Relaxed structures from a DFT study of amorphous W80P20; melt-quenched

They can include metastable forms, forms that only their symmetry keeps from distorting, and reference structures, such as a clean host or a free molecule. Many lattices were held, and may come from another functional. Learned potentials proposed many of the starting structures, and made any amorphous part.

A cell of the glass (28 P and 112 W atoms), relaxed in PBEsol with its volume free:
140
Lattice="12.8407 0 0 0 12.8407 0 0 0 12.8407" pbc="T T T"
W 10.378 5.637 0.17
P 10.635 8.174 0.221
W 0.67 4.084 0.408
W 3.248 7.733 0.403
W 4.561 4.495 0.538
P 12.707 6.365 0.571
W 7.426 9.763 0.592
P 5.45 6.778 0.726
W 12.769 11.662 0.737
W 10.395 0.232 0.781
W 6.101 12.155 0.801
W 4.715 9.971 0.868
W 7.532 5.554 0.994
W 10.958 2.904 1.125
W 4.729 1.573 1.177
P 2.362 5.545 1.287
W 10.204 10.273 1.279
W 1.907 0.983 1.359
W 2.153 10.004 1.386
P 8.721 1.882 1.951
W 6.712 3.224 1.968
W 9.181 7.397 2.091
P 12.445 0.671 2.244
W 3.062 3.304 2.412
W 8.366 12.311 2.359
W 11.758 5.301 2.518
W 1.305 7.5 2.459
W 6.457 8.006 2.5
W 12.565 9.659 2.648
W 3.88 12.157 2.627
W 9.352 4.194 2.737
W 0.294 2.783 2.83
W 4.158 6.208 2.77
P 8.354 9.812 2.855
P 11.522 7.582 2.99
P 6.119 0.367 3.062
W 3.961 8.843 3.216
W 6.151 10.701 3.303
W 11.114 11.855 3.278
W 1.248 11.721 3.352
W 1.394 5.035 3.601
W 10.482 1.59 3.68
P 5.44 4.271 3.68
W 7.486 5.569 3.822
W 4.644 1.968 4.136
W 10.249 9.265 4.152
W 7.638 1.787 4.349
P 2.683 0.438 4.514
W 9.966 6.262 4.521
W 1.699 9.436 4.493
W 11.86 3.958 4.778
W 7.756 8.351 4.808
W 0.045 0.795 4.864
W 5.395 6.677 5.033
W 2.535 7.02 5.036
W 3.524 4.629 5.116
W 3.95 10.947 5.107
W 8.547 11.785 5.144
W 12.496 7.257 5.189
W 1.796 2.64 5.267
W 12.208 10.619 5.292
W 9.139 3.596 5.588
P 6.377 10.351 5.674
P 9.534 1.102 5.846
P 4.203 8.647 5.79
W 6.048 12.82 5.784
W 6.309 3.963 5.966
W 1.592 11.633 6.328
P 4.288 2.779 6.376
W 0.918 5.109 6.433
W 8.041 6.221 6.429
W 10.307 8.042 6.495
P 10.071 10.549 6.487
W 11.512 2.156 6.736
W 3.565 0.592 6.834
W 10.729 5.175 6.921
P 12.091 12.542 6.937
P 1.382 7.33 7.206
W 7.61 1.567 7.298
W 7.919 9.46 7.347
W 5.947 7.716 7.379
W 0.253 9.437 7.35
W 4.037 5.673 7.541
P 4.069 10.971 7.504
P 7.555 11.855 7.707
W 2.463 3.425 7.838
P 8.021 4.017 7.791
W 1.072 1.107 7.947
W 3.177 8.625 8.041
W 9.901 12.786 7.985
W 12.066 6.992 8.303
W 5.464 2.559 8.404
W 12.62 4.014 8.61
W 6.39 5.414 8.699
W 9.037 7.144 8.699
W 10.591 9.575 8.716
W 5.511 12.604 8.666
W 9.833 2.856 8.799
W 2.07 11.251 8.892
W 1.888 5.933 9.156
W 5.665 9.691 9.187
W 12.403 11.602 9.217
W 3.276 1.381 9.517
P 10.665 5.317 9.453
W 11.96 1.465 9.64
P 6.882 7.485 9.848
W 7.764 0.447 9.892
W 4.296 7.064 9.857
W 0.409 8.783 9.895
P 9.573 11.453 9.971
W 4.229 3.991 10.131
W 7.351 3.038 10.185
W 8.161 9.509 10.365
P 3.814 11.968 10.391
W 1.262 3.228 10.464
W 10.712 7.675 10.723
W 8.674 5.345 10.798
W 1.355 0.397 10.928
W 12.768 5.916 11.023
W 3.4 9.614 11.052
W 5.302 1.119 11.192
W 11.292 3.72 11.233
P 2.017 7.53 11.168
W 9.863 1.48 11.266
W 5.963 11.17 11.266
P 11.771 12.58 11.434
W 6.086 5.637 11.455
W 11.102 10.228 11.472
W 1.102 10.766 11.465
W 2.708 5.251 11.682
W 5.731 8.447 11.756
W 2.96 2.418 12.242
W 8.27 7.544 12.184
W 8.664 11.642 12.186
P 6.129 3.16 12.29
W 12.709 1.724 12.563
W 7.507 1.167 12.726
W 8.721 3.525 12.702
W 0.162 8.613 12.712
W 3.38 12.173 12.735

A cell of the glass (28 P and 112 W atoms), relaxed in PBEsol with its volume free:
140
Lattice="12.8566 0 0 0 12.8566 0 0 0 12.8566" pbc="T T T"
W 8.33 9.406 -0.001
W 0.261 8.107 0.062
W 8.702 12.059 0.097
W 1.419 0.836 0.19
W 11.636 10.332 0.212
W 6.039 11.569 0.196
P 5.211 4.69 0.315
W 1.732 5.947 0.442
W 11.414 5.885 0.428
W 3.087 3.452 0.472
P 10.666 3.564 0.549
P 9.202 7.258 0.546
W 6.819 6.537 0.674
W 2.806 8.431 1.069
P 3.883 10.748 1.083
P 12.776 12.11 1.31
W 7.116 0.984 1.407
W 5.504 8.833 1.476
W 9.011 5.227 1.744
W 11.256 1.264 1.792
W 4.082 6.167 1.825
P 5.024 2.241 1.873
W 10.894 8.413 1.903
P 0.615 2.567 1.97
P 9.564 10.58 1.964
W 8.953 2.687 2.117
W 4.849 12.648 2.345
W 2.775 1.603 2.417
W 0.069 6.568 2.363
W 0.604 9.415 2.408
W 7.183 10.676 2.351
W 2.16 11.705 2.45
W 6.398 4.07 2.456
W 8.271 8.17 2.669
W 9.211 0.026 2.947
W 11.521 4.04 2.892
W 1.967 4.429 2.951
W 11.56 11.096 3.172
W 6.456 6.527 3.368
W 0.32 0.707 3.566
W 10.467 6.501 3.736
W 2.036 7.182 3.832
W 4.426 8.169 3.845
P 4.327 5.096 3.854
P 2.428 9.727 4.014
W 4.613 10.687 4.097
W 8.524 4.47 4.213
W 7.158 2.178 4.3
W 4.275 2.783 4.292
W 7.087 12.24 4.288
W 10.21 2.221 4.518
W 12.339 8.427 4.517
W 9.69 9.374 4.489
W 2.928 0.189 4.705
W 0.017 5.313 4.8
P 5.279 0.709 4.864
P 12.569 2.763 4.914
W 0.611 11.155 4.891
W 6.912 9.462 5
W 8.361 6.736 5.417
W 10.906 12.56 5.39
W 6.059 4.608 5.584
P 5.963 7.228 5.583
P 8.652 0.852 5.719
W 2.759 4.915 5.696
W 10.434 4.659 5.95
P 3.117 7.306 6.043
W 0.777 0.81 6.235
P 2.815 2.362 6.244
W 10.913 7.245 6.345
W 8.419 11.404 6.33
W 2.783 10.934 6.357
W 5.41 11.764 6.442
W 0.835 7.015 6.517
W 11.127 10.13 6.516
P 0.66 9.461 6.615
W 8.291 3.12 6.745
W 4.695 9.014 6.658
W 5.276 2.095 6.872
W 0.742 3.668 6.942
W 11.305 2.245 7.073
W 8.769 8.615 7.098
P 4.461 5.256 7.281
W 3.208 0.353 7.799
W 6.532 6.913 7.863
W 6.74 9.831 7.949
W 11.587 12.633 7.884
W 9.093 0.792 8.226
W 11.84 5.351 8.182
W 2.468 8.651 8.232
W 8.809 5.778 8.342
W 1.138 11.307 8.355
W 3.235 3.462 8.545
W 6.204 4.143 8.494
P 7.004 1.885 8.623
P 10.087 3.604 8.557
W 1.841 5.784 8.634
W 9.136 10.937 8.691
W 6.623 12.389 8.669
P 0.205 7.563 8.829
W 10.651 8.329 8.836
W 0.874 1.207 8.881
P 11.585 10.535 8.947
W 4.21 10.949 8.894
W 4.289 6.058 9.472
W 4.755 1.468 9.614
W 5.138 8.499 9.617
W 0.424 3.644 9.73
W 10.981 1.579 9.923
W 8.2 8.247 9.955
W 8.223 3.373 10.136
P 10.516 6.245 10.062
P 2.267 10.162 10.297
W 12.853 9.247 10.513
W 6.658 5.973 10.565
W 12.841 12.004 10.617
P 9.148 12.757 10.556
W 6.993 10.637 10.651
W 2.667 12.583 10.705
W 2.516 2.314 10.929
W 0.044 6.171 10.91
W 2.333 7.767 10.932
P 5.079 12.208 10.901
W 11.017 4.042 11.014
W 2.511 4.903 11.029
W 10.108 10.512 10.995
W 5.098 3.632 11.055
W 6.964 0.972 11.344
P 0.08 1.704 11.26
W 8.891 5.641 11.635
W 10.626 8.034 11.688
W 4.236 9.854 11.727
P 6.409 8.391 11.78
W 4.424 6.964 12.12
W 11.19 0.122 12.255
W 9.278 1.887 12.356
W 4.482 1.172 12.579
W 0.425 3.745 12.705
W 7.366 3.745 12.696
W 1.554 10.673 12.719

A cell of the glass (28 P and 112 W atoms), relaxed in PBEsol with its volume free:
140
Lattice="12.8781 0 0 0 12.8781 0 0 0 12.8781" pbc="T T T"
W 12.159 7.551 0.092
W 2.494 11.015 0.231
W 8.014 2.209 0.264
W 4.122 8.568 0.301
W 3.698 5.037 0.355
W 0.208 0.049 0.501
W 5.422 11.148 0.569
W 8.009 12.303 1.105
W 5.836 0.984 1.165
P 1.196 6.222 1.221
W 10.117 0.864 1.307
W 3.527 2.65 1.278
W 11.327 5.049 1.298
W 1.26 8.689 1.497
W 5.988 6.349 1.575
W 9.487 7.229 1.591
W 6.252 3.627 1.65
W 12.093 2.586 1.752
P 0.57 10.929 1.832
W 8.163 9.724 1.888
W 11.247 9.727 1.884
W 3.536 0.028 1.952
P 1.384 1.647 2.234
P 7.993 5.392 2.337
W 3.267 7.001 2.294
W 9.433 3.466 2.389
W 5.813 8.972 2.574
W 1.384 4.23 2.673
W 3.547 10.28 2.671
W 11.986 7.122 2.797
W 11.834 12.43 2.869
W 6.197 11.776 3.04
W 7.939 1.351 3.169
W 4.291 4.551 3.199
W 9.421 11.655 3.597
W 5.411 1.75 3.652
W 1.502 12.331 3.682
P 5.09 6.909 3.799
P 2.161 8.619 3.789
W 9.972 8.722 3.806
W 10.63 1.582 3.995
W 12.862 9.729 4.048
W 9.744 5.853 4.094
W 7.476 7.254 4.091
W 2.877 2.124 4.171
W 7.089 4.031 4.219
W 11.702 4.2 4.23
P 0.655 5.944 4.316
W 0.246 1.856 4.414
W 4.059 12.434 4.58
W 7.682 9.977 4.762
W 5.183 9.934 5.066
P 4.791 3.456 5.338
W 2.69 4.982 5.271
P 9.109 0.463 5.413
W 9.267 3.242 5.427
W 2.507 10.426 5.419
W 12.003 12.034 5.353
W 6.768 12.767 5.449
W 11.881 7.508 5.502
P 10.9 9.913 5.689
W 5.499 5.695 5.845
P 4.218 7.738 5.869
W 1.74 7.614 5.957
W 1.836 0.025 6.298
W 8.031 5.558 6.327
W 9.214 8.034 6.254
W 1.628 2.78 6.518
W 0.237 5.112 6.541
W 4.287 1.469 6.572
W 10.59 5.592 6.685
P 12.528 0.946 6.81
W 6.747 2.909 6.87
W 0.345 9.647 6.861
W 9.324 11.357 6.92
W 6.716 7.843 7.015
P 4.27 11.835 7.015
W 11.662 3.058 7.112
W 6.569 10.716 7.27
W 4.055 9.425 7.54
W 8.827 1.341 7.618
W 4.027 4.258 7.61
P 2.289 6.009 7.76
W 6.199 0.399 8.039
W 10.872 9.086 7.995
W 9.271 3.817 8.146
W 12.255 11.772 8.204
W 12.679 7.071 8.272
W 2.117 11.115 8.291
W 4.583 6.843 8.361
W 6.688 4.948 8.507
P 2.857 2.414 8.554
W 8.204 9.376 8.712
W 9.136 6.661 8.801
W 2.177 8.277 8.846
W 1.117 4.174 8.88
W 0.728 1.222 8.969
P 10.189 12.805 8.991
W 3.523 0.208 9.104
P 5.746 9.056 9.159
W 5.184 2.472 9.402
W 7.944 12.072 9.437
W 11.471 4.899 9.52
W 0.119 9.744 9.726
W 10.853 2.165 9.874
P 5.457 11.899 9.959
W 7.749 2.454 10.066
W 6.731 7.061 10.075
W 10.213 10.6 10.217
P 8.675 4.726 10.297
W 4.828 4.849 10.441
W 11.183 7.88 10.45
W 3.806 10.257 10.512
P 0.144 2.988 10.685
W 0.782 6.631 10.677
P 8.719 8.348 10.733
W 1.542 12.124 10.84
W 11.909 12.556 10.84
P 2.472 4.967 10.909
W 3.458 7.213 10.861
W 2.719 2.528 11.025
W 9.341 0.492 11.451
W 6.751 0.337 11.578
W 1.687 8.893 11.709
P 5.818 9.591 11.676
W 4.21 0.158 11.757
P 11.941 5.348 11.856
W 9.576 6.247 11.947
W 7.95 10.694 11.965
W 5.407 2.797 12.055
P 5.395 6.581 12.138
W 9.982 3.539 12.248
W 7.177 4.811 12.223
P 11.545 1.629 12.316
W 12.472 10.301 12.283
W 9.964 9.052 12.618
P 2.198 0.966 12.731
W 7.283 7.976 12.728
W 1.083 4.201 12.81
P 10.29 11.518 12.787
